Relaxed surfaces of Ga2Ni7O10 (P-1)

Miller indices refer to the conventional cell with roughly a = 5.1 Å, b = 5.1 Å, c = 7.8 Å, alpha = 109.6°, beta = 102.5°, gamma = 99.1°. A slab's termination, or an adsorbate's site, needn't be the most stable one. Unless it was free, the lattice is the bulk crystal's, which may come from another functional.

A (1-13) slab (10 Ga, 35 Ni and 50 O atoms, net moment 10 μB), relaxed in r2SCAN:
95
Lattice="6.5983 0 0 -0.0156 13.0581 0 0 0 22.5144" pbc="T T F"
O 6.573 12.959 6.843
O 1.048 9.098 7.042
O 1.306 2.603 7.121
Ni 3.304 3.256 7.082
O 5.3 3.879 7.111
Ni 0.667 4.56 7.138
O 2.629 5.224 7.117
Ni 4.645 5.814 7.12
O 0.027 6.561 7.095
Ni 2.002 7.245 7.096
O 4.112 7.708 7.093
O 5.463 10.491 7.119
Ni 4.633 12.356 7.11
Ni 1.878 0.673 7.174
O 4.001 1.265 7.191
Ni 5.977 1.88 7.164
Ga 5.815 8.536 7.166
Ga 0.673 11.14 7.187
O 2.468 11.855 7.195
O 3.31 3.191 9.062
Ni 0.013 6.508 9.133
O 2.008 7.165 9.148
Ni 3.938 7.845 9.149
Ni 1.359 9.099 9.131
Ga 2.614 11.71 9.146
O 4.452 12.371 9.146
O 2.152 0.662 9.219
Ga 3.993 1.317 9.179
O 5.845 2 9.231
Ni 1.343 2.567 9.183
Ni 5.24 3.916 9.186
O 0.696 4.531 9.224
Ni 2.674 5.171 9.18
O 4.612 5.861 9.187
O 5.91 8.492 9.16
Ni 5.27 10.48 9.19
O 0.76 11.016 9.161
O 3.297 9.839 9.277
O 0.006 6.448 11.123
O 4.094 1.213 11.189
Ga 5.923 1.911 11.229
O 1.152 2.582 11.24
Ni 0.641 11.123 11.234
O 2.621 11.775 11.191
Ni 4.667 12.363 11.238
Ni 1.985 0.677 11.259
O 5.464 3.913 11.274
Ga 0.694 4.584 11.286
O 2.522 5.282 11.326
Ni 4.631 5.818 11.255
Ni 1.934 7.19 11.276
O 3.98 7.779 11.324
Ni 5.96 8.43 11.28
O 1.296 9.123 11.253
Ni 3.3 9.777 11.257
O 5.305 10.43 11.262
O 0.012 0.047 11.391
O 3.304 9.714 13.237
O 2.004 0.634 13.328
Ni 3.942 1.324 13.335
O 5.92 1.965 13.29
Ni 1.376 2.579 13.328
Ni 5.274 3.928 13.331
O 0.771 4.495 13.283
Ga 2.623 5.178 13.335
O 4.464 5.833 13.295
Ni 1.331 9.073 13.325
O 2.149 7.183 13.369
Ga 3.987 7.844 13.369
O 5.84 8.537 13.354
Ni 5.242 10.454 13.384
O 0.691 11.061 13.354
Ni 2.663 11.708 13.366
O 4.593 12.388 13.367
Ni -0.011 13.046 13.381
O 3.306 3.304 13.453
O 2.616 5.23 15.323
Ni 4.738 5.822 15.34
O 4.133 7.698 15.319
Ga 5.928 8.413 15.328
Ga 0.786 11.018 15.348
Ni 1.972 0.681 15.394
O 3.988 1.272 15.398
Ni 5.95 1.935 15.377
O 1.316 2.617 15.403
Ni 3.313 3.239 15.433
O 5.31 3.892 15.393
Ni 0.64 4.615 15.35
Ni 1.968 7.198 15.405
O 1.138 9.063 15.396
O 2.489 11.846 15.421
Ni 4.599 12.309 15.419
O 6.573 12.992 15.419
O 5.553 10.455 15.472
O 0.028 6.594 15.672

A (-212) slab (10 Ga, 35 Ni and 50 O atoms, net moment 10 μB), relaxed in r2SCAN:
95
Lattice="8.3247 0 0 2.0881 10.4182 0 0 0 22.4638" pbc="T T F"
O 6.314 1.947 6.859
Ni 6.274 8.317 7.046
Ni 2.095 0.026 7.132
O 4.218 0.056 7.138
O 8.294 0.137 7.126
O 2.014 2.089 7.074
O 8.287 3.954 7.074
O 4.197 4.132 7.086
Ni 6.268 4.224 7.11
Ni 2.019 4.255 7.082
O 2.24 6.264 7.098
Ni 4.158 6.273 7.117
Ni 2.074 8.266 7.078
O 4.165 8.421 7.122
O 8.359 8.618 7.131
Ga 6.206 0.103 7.245
Ni 4.198 2.137 7.174
Ga 8.274 2.091 7.237
O 6.108 6.277 7.17
O 6.319 8.297 9.045
O 2.083 4.212 9.143
Ni 4.201 4.153 9.094
Ni 8.332 4.192 9.115
Ni 2.077 6.259 9.098
Ga 6.286 6.31 9.106
O 2.039 8.36 9.121
O 2.094 -0.001 9.173
Ni 4.164 0.019 9.225
Ni 8.33 0.045 9.205
Ni 2.093 2.119 9.153
O 4.077 2.075 9.221
O 8.425 2.1 9.175
O 6.287 4.352 9.172
O 4.233 6.301 9.204
Ga 8.315 8.335 9.164
Ni 4.207 8.369 9.187
O 8.332 10.306 9.189
O 8.28 6.381 9.252
O 4.235 4.116 11.104
Ni 2.119 0.008 11.212
Ni 6.254 0.054 11.225
Ni 8.312 2.118 11.224
Ga 4.199 2.165 11.23
Ni 2.122 4.224 11.24
Ga 6.235 4.176 11.233
O 8.277 4.196 11.191
O 6.236 6.119 11.169
O 2.094 6.269 11.209
Ni 4.18 6.287 11.239
Ni 2.099 8.38 11.232
O 8.452 8.398 11.167
O 0.015 0.072 11.255
O 4.198 0.222 11.295
O 2.157 2.145 11.272
Ni 8.315 6.334 11.252
O 4.071 8.361 11.297
O 6.199 2.226 11.36
O 6.357 4.266 13.242
Ni 6.27 6.322 13.239
O 4.243 10.379 13.212
O 6.201 0.04 13.26
O 4.147 1.99 13.291
Ni 2.102 2.149 13.349
O 8.351 2.129 13.32
O 2.01 4.241 13.288
Ni 8.341 4.222 13.311
Ni 2.105 6.296 13.258
O 8.341 6.342 13.291
O 4.191 6.454 13.275
O 2.159 8.399 13.343
Ga 4.207 8.425 13.3
Ni 8.315 8.391 13.277
Ga 4.148 0.031 13.358
Ni 0.032 0.082 13.366
Ni 6.233 2.188 13.37
O 6.203 8.462 13.418
Ga 2.16 4.25 15.227
Ga 4.228 6.238 15.219
O 4.326 0.064 15.294
Ni 6.276 0.068 15.346
Ni 6.236 4.205 15.29
O 2.14 6.204 15.337
O 6.216 6.285 15.326
Ni 8.339 6.315 15.331
O 4.163 8.141 15.333
O 8.357 8.339 15.342
O 8.194 0.077 15.365
Ni 4.166 2.117 15.353
Ni 8.415 2.086 15.382
O 6.237 2.209 15.377
O 2.147 2.388 15.389
O 8.421 4.252 15.39
Ni 6.249 8.442 15.418
Ni 2.124 8.494 15.386
O 4.121 4.394 15.605

A (12-1) slab (10 Ga, 35 Ni and 50 O atoms, net moment 10 μB), relaxed in r2SCAN:
95
Lattice="8.3247 0 0 2.1012 10.3381 0 0 0 22.6548" pbc="T T F"
O 2.076 10.184 6.88
O 4.275 3.936 7.129
O 8.158 4.077 7.13
O 1.947 6.287 7.144
Ni 1.995 0.051 7.233
Ni 4.161 1.978 7.185
Ni 8.339 2.021 7.222
O 2.058 2.114 7.186
Ni 2.227 4.23 7.155
Ga 6.166 4.259 7.217
O 6.384 6.168 7.203
Ni 8.331 6.203 7.198
Ni 6.188 8.223 7.177
Ga 2.12 8.267 7.241
O 8.409 8.287 7.202
O 6.253 10.291 7.156
Ni 8.389 10.298 7.199
O 6.286 2.045 7.271
O 4.108 8.404 7.293
O 6.225 4.072 9.136
O 6.15 0.06 9.234
Ni 2.061 2.041 9.219
O 2.094 4.129 9.18
Ni 4.178 4.158 9.239
Ni 8.303 4.171 9.245
Ni 2.116 6.169 9.201
O 2.143 8.169 9.208
O 6.207 8.232 9.224
Ga 4.141 8.296 9.218
Ni 6.264 10.327 9.226
Ga 6.275 2.042 9.254
O 4.231 2.091 9.265
O 8.27 2.16 9.311
Ni 6.253 6.178 9.274
O 8.33 6.212 9.283
Ni 8.368 8.306 9.255
O 4.28 10.3 9.278
O 4.2 6.236 9.422
O 6.309 1.967 11.228
O 4.162 8.246 11.16
O 2.03 2.056 11.295
Ni 4.198 2.126 11.333
Ga 8.305 2.103 11.291
O 8.454 4.092 11.328
Ni 2.091 4.15 11.327
O 4.052 4.209 11.327
Ni 8.308 6.175 11.321
Ni 2.102 8.314 11.325
O 8.339 8.264 11.301
Ni 4.181 10.325 11.33
Ni 8.372 10.306 11.288
O 4.167 0.037 11.354
O 2.151 6.245 11.36
Ga 4.2 6.197 11.364
O 6.197 6.334 11.427
Ni 6.235 8.332 11.367
O 0.019 0.054 11.495
O 8.305 2.065 13.233
O 4.236 6.14 13.344
Ga 0.04 0.005 13.437
O 2.038 0.132 13.447
O 6.298 0.069 13.431
O 4.176 2.089 13.372
Ni 6.252 2.123 13.38
Ni 4.203 4.13 13.41
Ni 8.328 4.143 13.416
O 8.274 6.21 13.39
Ni 2.12 6.26 13.436
Ga 6.231 6.259 13.401
O 6.356 8.241 13.421
O 2.002 8.339 13.377
Ni 8.344 8.312 13.429
Ni 6.239 10.333 13.4
Ni 2.065 2.132 13.454
O 2.087 4.172 13.475
O 6.28 4.229 13.519
Ga 2.061 0.034 15.414
Ga 6.34 4.041 15.437
Ni 4.167 6.28 15.433
O 6.22 6.256 15.383
Ni 2.187 8.25 15.422
O 2.175 10.235 15.362
O 4.097 0.014 15.453
Ni 6.318 0.078 15.478
O 2.235 2.014 15.511
Ni 4.175 2.097 15.457
O 6.122 2.133 15.452
Ni 1.955 4.071 15.499
O 4.348 4.224 15.525
O 8.231 4.364 15.526
O 2.123 6.186 15.469
Ni 8.345 6.323 15.469
Ni 6.218 8.341 15.456
O 8.354 8.348 15.499
O 4.206 8.455 15.775
